Relaxed structures from a DFT study of the (314) twin boundary in β-Sn

They can include metastable forms and reference structures, such as a clean host or a free molecule. Learned potentials proposed many of the starting structures, and made any amorphous part.

One form of the boundary (Sn78), relaxed in r2SCAN:
78
Lattice="4.4552 0 0 -1.1411 16.905 0 0 0 29.1834" pbc="T T T"
Sn 3.481 12.608 0.11
Sn 1.252 10.557 0.317
Sn 3.994 0.111 0.914
Sn 0.61 14.997 1.124
Sn 3.55 4.428 1.707
Sn 1.352 2.334 1.855
Sn 2.845 8.84 2.279
Sn 0.625 6.831 2.749
Sn 2.284 13.218 2.855
Sn 0.139 11.088 3.359
Sn 2.938 0.512 3.945
Sn -0.461 15.348 4.166
Sn 2.382 5.054 4.54
Sn 0.215 2.964 4.703
Sn 1.677 9.331 5.296
Sn 3.867 7.427 5.677
Sn 2.778 12.148 5.688
Sn 1.689 1.13 6.663
Sn 0.652 14.063 6.732
Sn 3.218 3.578 7.269
Sn 2.878 16.117 7.585
Sn 1.411 9.955 8.217
Sn -0.718 11.96 8.6
Sn -0.331 7.462 8.676
Sn 1.862 5.541 9.012
Sn 2.531 1.005 9.719
Sn 0.321 3.062 9.862
Sn 1.859 13.553 10.387
Sn -0.39 15.619 10.484
Sn 2.622 9.12 10.928
Sn 0.361 11.13 11.513
Sn 3.136 4.859 11.693
Sn 0.866 6.923 12.094
Sn 3.763 0.43 12.567
Sn 1.513 2.539 12.821
Sn 3.106 13.011 13.193
Sn 0.854 15.056 13.524
Sn 3.732 8.713 14.013
Sn 1.502 10.743 14.422
Sn -0.167 4.297 14.702
Sn 2.062 6.347 14.908
Sn -0.68 16.794 15.506
Sn 2.704 1.908 15.716
Sn -0.236 12.477 16.299
Sn 1.962 14.571 16.446
Sn 0.469 8.065 16.871
Sn 2.689 10.074 17.341
Sn 1.031 3.687 17.446
Sn 3.175 5.817 17.951
Sn 0.376 16.393 18.537
Sn 3.775 1.557 18.758
Sn 0.932 11.851 19.132
Sn 3.099 13.941 19.295
Sn 1.637 7.574 19.888
Sn 0.536 4.757 20.28
Sn -0.553 9.478 20.268
Sn 2.662 2.842 21.324
Sn 1.625 15.774 21.255
Sn 0.096 13.327 21.861
Sn 0.436 0.788 22.177
Sn 1.903 6.95 22.809
Sn 4.032 4.945 23.192
Sn 3.645 9.443 23.268
Sn 1.452 11.364 23.604
Sn 0.783 15.9 24.311
Sn 2.993 13.843 24.453
Sn 1.455 3.352 24.979
Sn 3.704 1.286 25.076
Sn 0.692 7.785 25.52
Sn 2.954 5.775 26.104
Sn 0.178 12.046 26.285
Sn 2.448 9.982 26.686
Sn -0.448 16.475 27.158
Sn 1.801 14.366 27.413
Sn 0.208 3.894 27.784
Sn 2.46 1.849 28.116
Sn -0.418 8.192 28.605
Sn 1.812 6.162 29.013

One form of the boundary (Sn82), relaxed in r2SCAN:
82
Lattice="4.4552 0 0 -1.1411 16.905 0 0 0 30.6557" pbc="T T T"
Sn 3.442 12.856 0.132
Sn 1.213 10.827 0.408
Sn 3.94 0.347 0.914
Sn 0.611 15.182 1.228
Sn 3.42 4.709 1.61
Sn 1.223 2.61 1.922
Sn 2.859 9.056 2.248
Sn 0.669 7 2.665
Sn 2.287 13.303 2.987
Sn 0.11 11.262 3.479
Sn 2.703 0.884 3.949
Sn -0.641 15.724 4.053
Sn 2.256 5.235 4.6
Sn 0.014 3.18 4.749
Sn 3.8 7.751 5.323
Sn 1.6 9.653 5.755
Sn 1.214 14.132 5.865
Sn 3.349 12.12 6.206
Sn 1.499 1.372 6.849
Sn 0.615 5.774 7.138
Sn 2.589 16.235 7.734
Sn 3.616 3.279 7.8
Sn 1.345 9.606 8.762
Sn 0.259 14.323 8.77
Sn 3.603 11.514 9.145
Sn 2.128 5.165 9.686
Sn -0.148 7.238 9.883
Sn 2.679 0.617 10.322
Sn 0.461 2.701 10.516
Sn 2.053 13.285 11.077
Sn -0.31 15.468 11.551
Sn 2.544 8.997 11.703
Sn 0.312 11.015 12.115
Sn 3.256 4.547 12.488
Sn 0.995 6.623 12.774
Sn 3.708 0.309 13.412
Sn 1.491 2.33 13.54
Sn 3.193 12.749 14.061
Sn 0.954 14.796 14.271
Sn 3.767 8.387 14.698
Sn 1.517 10.428 15.011
Sn -0.128 4.049 15.46
Sn 2.101 6.078 15.736
Sn -0.625 16.558 16.242
Sn 2.703 1.723 16.556
Sn -0.106 12.196 16.938
Sn 2.091 14.295 17.25
Sn 0.455 7.849 17.576
Sn 2.645 9.905 17.993
Sn 1.027 3.602 18.314
Sn 3.204 5.643 18.806
Sn 0.611 16.021 19.277
Sn 3.955 1.181 19.381
Sn 1.058 11.67 19.928
Sn 3.3 13.725 20.077
Sn -0.485 9.154 20.651
Sn 1.714 7.252 21.083
Sn 2.1 2.773 21.193
Sn -0.035 4.785 21.534
Sn 1.815 15.533 22.177
Sn 2.699 11.131 22.466
Sn 0.725 0.67 23.061
Sn -0.302 13.626 23.128
Sn 3.055 2.582 24.098
Sn 1.969 7.299 24.09
Sn -0.289 5.391 24.473
Sn 1.186 11.74 25.014
Sn 3.462 9.667 25.211
Sn 0.635 16.288 25.649
Sn 2.853 14.204 25.844
Sn 1.261 3.62 26.405
Sn 3.624 1.437 26.879
Sn 0.77 7.908 27.031
Sn 3.002 5.89 27.443
Sn 0.058 12.358 27.816
Sn 2.32 10.282 28.101
Sn -0.394 16.595 28.74
Sn 1.823 14.575 28.868
Sn 0.122 4.156 29.389
Sn 2.361 2.109 29.599
Sn -0.452 8.518 30.026
Sn 1.797 6.477 30.339

One form of the boundary (Sn80), relaxed in r2SCAN:
80
Lattice="4.4552 0 0 -1.1411 16.905 0 0 0 29.9595" pbc="T T T"
Sn 1.827 6.433 0.284
Sn -0.851 12.798 0.473
Sn 1.366 10.75 0.783
Sn 4.01 0.309 1.302
Sn 0.69 15.159 1.62
Sn 3.435 4.681 2.248
Sn 1.228 2.593 2.389
Sn 2.895 9.022 2.816
Sn 0.664 7.007 3.23
Sn 2.411 13.287 3.294
Sn 0.238 11.239 3.878
Sn 2.812 0.886 4.335
Sn -0.564 15.702 4.411
Sn 2.299 5.25 5.124
Sn 0.099 3.213 5.318
Sn 1.765 9.479 5.945
Sn 3.935 7.511 6.232
Sn 1.24 14.037 6.164
Sn 3.354 12.03 6.498
Sn 1.513 1.216 7.14
Sn 2.626 16.192 7.915
Sn 3.277 3.397 8.049
Sn 1.35 9.648 8.957
Sn 0.225 14.277 9.018
Sn -0.454 7.238 9.258
Sn 3.601 11.527 9.431
Sn 1.745 5.308 9.685
Sn 2.54 0.66 10.399
Sn 0.315 2.739 10.612
Sn 2.024 13.263 11.363
Sn 2.593 8.811 11.717
Sn -0.321 15.452 11.75
Sn 0.329 10.858 12.311
Sn 3.074 4.667 12.361
Sn 0.812 6.686 12.932
Sn 3.625 0.358 13.468
Sn 1.421 2.417 13.605
Sn 3.21 12.717 14.206
Sn 0.96 14.777 14.447
Sn 3.715 8.456 14.894
Sn 1.487 10.472 15.264
Sn 4.165 4.107 15.452
Sn 1.948 6.155 15.763
Sn -0.696 16.596 16.282
Sn 2.624 1.746 16.6
Sn -0.121 12.224 17.228
Sn 2.086 14.312 17.369
Sn 0.419 7.883 17.796
Sn 2.65 9.898 18.21
Sn 0.904 3.618 18.273
Sn 3.076 5.665 18.857
Sn 0.502 16.019 19.315
Sn 3.878 1.203 19.391
Sn 1.015 11.655 20.104
Sn 3.215 13.692 20.298
Sn 1.549 7.426 20.924
Sn 2.074 2.868 21.143
Sn -0.621 9.394 21.212
Sn -0.04 4.875 21.477
Sn 1.801 15.689 22.12
Sn 0.688 0.713 22.894
Sn 0.037 13.508 23.028
Sn 1.964 7.257 23.936
Sn 3.089 2.628 23.998
Sn 3.769 9.667 24.237
Sn -0.287 5.378 24.411
Sn 1.569 11.597 24.665
Sn 0.774 16.245 25.378
Sn 2.999 14.166 25.591
Sn 1.29 3.642 26.342
Sn 3.635 1.453 26.729
Sn 0.721 8.094 26.697
Sn 2.985 6.047 27.291
Sn 0.24 12.238 27.341
Sn 2.503 10.219 27.912
Sn -0.311 16.547 28.447
Sn 1.893 14.488 28.585
Sn 0.104 4.188 29.186
Sn 2.354 2.128 29.426
Sn -0.4 8.448 29.873

One form of the boundary (Sn166), relaxed in r2SCAN:
166
Lattice="8.9104 0 0 -1.1411 16.905 0 0 0 31.0012" pbc="T T T"
Sn 7.829 12.979 0.104
Sn 3.418 12.935 0.181
Sn 5.633 10.897 0.407
Sn 1.114 10.967 0.491
Sn 3.92 0.417 0.92
Sn 8.386 0.397 0.891
Sn 0.586 15.265 1.276
Sn 5.027 15.285 1.268
Sn 7.898 4.74 1.52
Sn 3.363 4.741 1.609
Sn 1.187 2.647 1.983
Sn 5.645 2.694 1.962
Sn 2.856 9.127 2.134
Sn 7.296 9.16 2.264
Sn 5.175 7.003 2.483
Sn 0.636 7.072 2.611
Sn 2.26 13.385 3.036
Sn 6.727 13.392 2.999
Sn 0.039 11.388 3.494
Sn 4.539 11.366 3.503
Sn 2.698 0.918 3.976
Sn 7.177 0.957 3.956
Sn -0.658 15.775 4.126
Sn 3.826 15.795 4.113
Sn 6.702 5.283 4.449
Sn 2.243 5.34 4.555
Sn 0.01 3.268 4.823
Sn 4.424 3.257 4.831
Sn 3.642 8.098 4.914
Sn 8.191 7.798 5.288
Sn 5.99 9.676 5.849
Sn 1.353 9.894 5.813
Sn 1.215 14.161 5.941
Sn 5.688 14.213 5.933
Sn 7.784 12.14 6.31
Sn 3.393 12.161 6.304
Sn 1.523 1.378 6.864
Sn 5.95 1.362 6.859
Sn 5.332 5.524 7.103
Sn 0.452 5.862 7.217
Sn 3.006 7.273 7.695
Sn 2.577 16.261 7.827
Sn 7.039 16.291 7.838
Sn 8.136 3.221 7.93
Sn 3.643 3.218 7.981
Sn 4.687 14.297 8.847
Sn 5.804 9.514 8.882
Sn 1.344 9.581 8.917
Sn 0.229 14.304 8.854
Sn 3.626 11.46 9.249
Sn 8.004 11.486 9.26
Sn 6.53 5.094 9.819
Sn 2.084 5.051 9.918
Sn -0.182 7.153 10.052
Sn 4.412 7.186 10.332
Sn 2.707 0.552 10.469
Sn 7.124 0.575 10.47
Sn 0.472 2.58 10.71
Sn 4.934 2.644 10.729
Sn 2.073 13.232 11.179
Sn 6.497 13.261 11.188
Sn -0.262 15.368 11.707
Sn 4.185 15.382 11.708
Sn 7.017 8.915 11.905
Sn 2.52 8.97 11.882
Sn 0.288 11.001 12.216
Sn 4.775 10.978 12.249
Sn 7.732 4.476 12.614
Sn 3.291 4.525 12.685
Sn 0.998 6.571 12.958
Sn 5.537 6.532 13.169
Sn 8.19 0.241 13.526
Sn 3.745 0.242 13.57
Sn 1.541 2.252 13.684
Sn 5.986 2.264 13.744
Sn 3.217 12.716 14.197
Sn 7.646 12.72 14.174
Sn 0.986 14.738 14.455
Sn 5.435 14.757 14.466
Sn 3.73 8.369 14.817
Sn 8.224 8.332 14.894
Sn 1.498 10.413 15.103
Sn 5.972 10.387 15.147
Sn -0.06 3.926 15.605
Sn 4.351 3.97 15.682
Sn 2.136 6.007 15.908
Sn 6.655 5.938 15.992
Sn -0.616 16.508 16.392
Sn 3.849 16.488 16.421
Sn 2.742 1.62 16.768
Sn 7.183 1.64 16.776
Sn -0.129 12.165 17.021
Sn 4.406 12.163 17.109
Sn 2.124 14.211 17.463
Sn 6.582 14.258 17.483
Sn 4.914 7.778 17.634
Sn 0.473 7.745 17.764
Sn 2.594 9.902 17.984
Sn 7.134 9.833 18.111
Sn 1.042 3.513 18.499
Sn 5.509 3.52 18.537
Sn 3.23 5.539 19.003
Sn 7.731 5.517 18.995
Sn 0.592 15.948 19.456
Sn 5.071 15.987 19.477
Sn 3.943 1.11 19.613
Sn 8.428 1.13 19.626
Sn 1.067 11.622 19.949
Sn 5.526 11.565 20.056
Sn 3.345 13.648 20.332
Sn 7.759 13.637 20.323
Sn 4.127 8.807 20.414
Sn -0.422 9.107 20.788
Sn 6.416 7.011 21.313
Sn 1.779 7.229 21.35
Sn 2.081 2.692 21.434
Sn 6.554 2.744 21.441
Sn 4.376 4.744 21.805
Sn -0.014 4.765 21.811
Sn 1.819 15.543 22.36
Sn 6.246 15.527 22.364
Sn 2.438 11.381 22.604
Sn 7.317 11.043 22.717
Sn 4.764 9.632 23.196
Sn 0.731 0.614 23.339
Sn 5.192 0.644 23.327
Sn -0.366 13.684 23.43
Sn 4.126 13.687 23.482
Sn 3.082 2.608 24.347
Sn 7.541 2.601 24.355
Sn 6.425 7.324 24.418
Sn 1.966 7.391 24.382
Sn 4.143 5.444 24.749
Sn -0.234 5.419 24.76
Sn 1.239 11.81 25.319
Sn 5.686 11.854 25.419
Sn 7.952 9.752 25.553
Sn 3.358 9.719 25.833
Sn 0.645 16.33 25.97
Sn 5.063 16.353 25.969
Sn 2.835 14.261 26.23
Sn 7.298 14.325 26.211
Sn 1.272 3.644 26.688
Sn 5.697 3.673 26.679
Sn 3.585 1.523 27.209
Sn 8.031 1.537 27.207
Sn 5.249 7.935 27.382
Sn 0.753 7.99 27.406
Sn 2.994 5.927 27.749
Sn 7.481 5.904 27.716
Sn 0.037 12.429 28.114
Sn 4.479 12.38 28.186
Sn 6.771 10.334 28.458
Sn 2.232 10.373 28.669
Sn -0.421 16.664 29.027
Sn 4.024 16.663 29.071
Sn 1.784 14.641 29.244
Sn 6.229 14.653 29.184
Sn 0.124 4.185 29.674
Sn 4.552 4.189 29.698
Sn 2.335 2.148 29.967
Sn 6.783 2.167 29.955
Sn 4.039 8.536 30.318
Sn -0.454 8.573 30.395
Sn 1.797 6.518 30.648
Sn 6.272 6.492 30.604

The cleaved cell (Sn78), relaxed in r2SCAN:
78
Lattice="4.4552 0 0 -1.1411 16.905 0 0 0 42.1834" pbc="T T F"
Sn 0.163 3.22 6.943
Sn 2.398 1.317 7.339
Sn 1.919 13.761 7.933
Sn -0.265 15.753 7.96
Sn 0.297 11.342 8.642
Sn 2.486 9.391 8.69
Sn 3.336 4.841 9.103
Sn 1.038 6.886 9.473
Sn 1.362 2.673 9.883
Sn 3.765 0.494 10.023
Sn 3.176 13.04 10.669
Sn 0.885 15.123 10.769
Sn 3.773 8.667 11.351
Sn 1.462 10.725 11.515
Sn -0.177 4.354 12.015
Sn 2.067 6.361 12.309
Sn 2.846 1.904 13.04
Sn -0.517 16.788 12.974
Sn 2.11 14.536 13.697
Sn -0.072 12.465 13.838
Sn 0.529 8.01 14.341
Sn 2.75 10.033 14.437
Sn 1.117 3.668 14.766
Sn 3.254 5.76 15.354
Sn 0.545 16.368 15.884
Sn 3.94 1.51 16.075
Sn 1.189 11.736 16.585
Sn 3.254 13.928 16.551
Sn 1.616 7.567 17.224
Sn -0.611 9.506 17.571
Sn 0.648 4.712 17.652
Sn 2.766 2.769 18.641
Sn 1.74 15.694 18.605
Sn 0.24 13.225 19.104
Sn 0.551 0.702 19.51
Sn 1.982 6.845 20.127
Sn 4.123 4.86 20.548
Sn 3.634 9.396 20.589
Sn 1.428 11.288 21.053
Sn 3.013 13.804 21.594
Sn 0.802 15.857 21.747
Sn 3.75 1.268 22.309
Sn 1.499 3.296 22.458
Sn 0.727 7.738 22.807
Sn 2.977 5.754 23.453
Sn 0.06 12.084 23.654
Sn 2.358 9.992 24.03
Sn -0.503 16.49 24.48
Sn 1.826 14.333 24.67
Sn 0.175 3.843 25.206
Sn 2.498 1.718 25.521
Sn -0.485 8.187 25.868
Sn 1.751 6.174 26.346
Sn 1.14 10.556 26.796
Sn 3.32 12.605 26.762
Sn 0.486 15.033 27.365
Sn 3.856 0.076 27.8
Sn 1.164 2.463 28.205
Sn 3.406 4.478 28.318
Sn 2.861 8.83 28.766
Sn 0.631 6.812 29.23
Sn 1.987 13.391 29.43
Sn 0.075 11.107 29.924
Sn 2.456 0.782 30.538
Sn -0.421 15.177 30.752
Sn 2.201 4.966 31.18
Sn 0.115 2.774 31.41
Sn 1.618 9.26 31.682
Sn 3.872 7.295 32.176
Sn 3.093 11.955 32.366
Sn 0.957 13.812 33.1
Sn 2.443 16.407 33.1
Sn 1.318 1.385 33.906
Sn 1.241 5.643 34.084
Sn 3.616 3.492 34.227
Sn 2.096 10.09 34.56
Sn 3.311 7.41 35.172
Sn -0.084 11.933 35.24

The cleaved cell (Sn78), relaxed in r2SCAN:
78
Lattice="4.4552 0 0 -1.1411 16.905 0 0 0 42.1834" pbc="T T F"
Sn 3.133 12.689 7.062
Sn 1.254 5.062 7.389
Sn 2.543 9.741 7.411
Sn 0.277 7.877 7.889
Sn 2.378 0.862 8
Sn 3.548 3.532 8.638
Sn 0.983 13.913 8.717
Sn -1.053 16.114 9.138
Sn 3.563 11.722 9.932
Sn 1.256 9.727 10.165
Sn 1.804 5.272 10.459
Sn -0.424 7.257 10.858
Sn 2.334 0.942 11.062
Sn 0.144 2.975 11.487
Sn 1.678 13.516 11.668
Sn -0.544 15.571 12.127
Sn 2.559 9.162 12.795
Sn 0.29 11.268 13.202
Sn 3.053 4.776 13.368
Sn 0.817 6.851 13.78
Sn 3.66 0.377 14.195
Sn 1.427 2.436 14.39
Sn 3.055 12.947 15.03
Sn 0.833 14.977 15.09
Sn 3.67 8.579 15.751
Sn 1.408 10.632 16.022
Sn -0.241 4.203 16.264
Sn 1.975 6.256 16.654
Sn -0.752 16.73 17.025
Sn 2.617 1.863 17.365
Sn -0.25 12.453 17.92
Sn 1.911 14.555 18.133
Sn 0.422 8.035 18.57
Sn 2.661 10.065 18.968
Sn 0.968 3.676 19.075
Sn 3.153 5.762 19.601
Sn 0.383 16.336 20.209
Sn 3.777 1.486 20.326
Sn 0.94 11.8 20.864
Sn 3.119 13.889 20.937
Sn 1.572 7.528 21.532
Sn -0.624 9.442 21.909
Sn 0.549 4.69 21.964
Sn 2.658 2.718 22.909
Sn 1.619 15.712 22.888
Sn 0.199 13.208 23.532
Sn 0.423 0.681 23.879
Sn 1.865 6.843 24.439
Sn 3.966 4.826 24.866
Sn 3.571 9.365 24.918
Sn 1.38 11.241 25.432
Sn 0.764 15.788 26.027
Sn 2.98 13.714 26.053
Sn 3.681 1.184 26.712
Sn 1.419 3.256 26.651
Sn 0.591 7.672 27.069
Sn 2.876 5.688 27.738
Sn 0.097 11.916 28.136
Sn 2.395 9.813 28.285
Sn 1.769 14.313 28.941
Sn -0.495 16.409 28.867
Sn 0.088 3.832 29.455
Sn 2.319 1.829 29.796
Sn 3.856 8.135 30.386
Sn 1.622 6.104 30.71
Sn 1.073 10.567 31.123
Sn 3.256 12.621 31.174
Sn 0.607 14.877 31.845
Sn 3.783 0.154 31.912
Sn 3.433 4.341 32.519
Sn 1.273 2.31 32.654
Sn 2.949 8.837 33.224
Sn 0.757 6.839 33.541
Sn -0.117 11.383 33.906
Sn 2.161 13.331 34.019
Sn -0.754 15.867 34.488
Sn 2.607 0.865 34.92
Sn 2.998 5.702 35.121
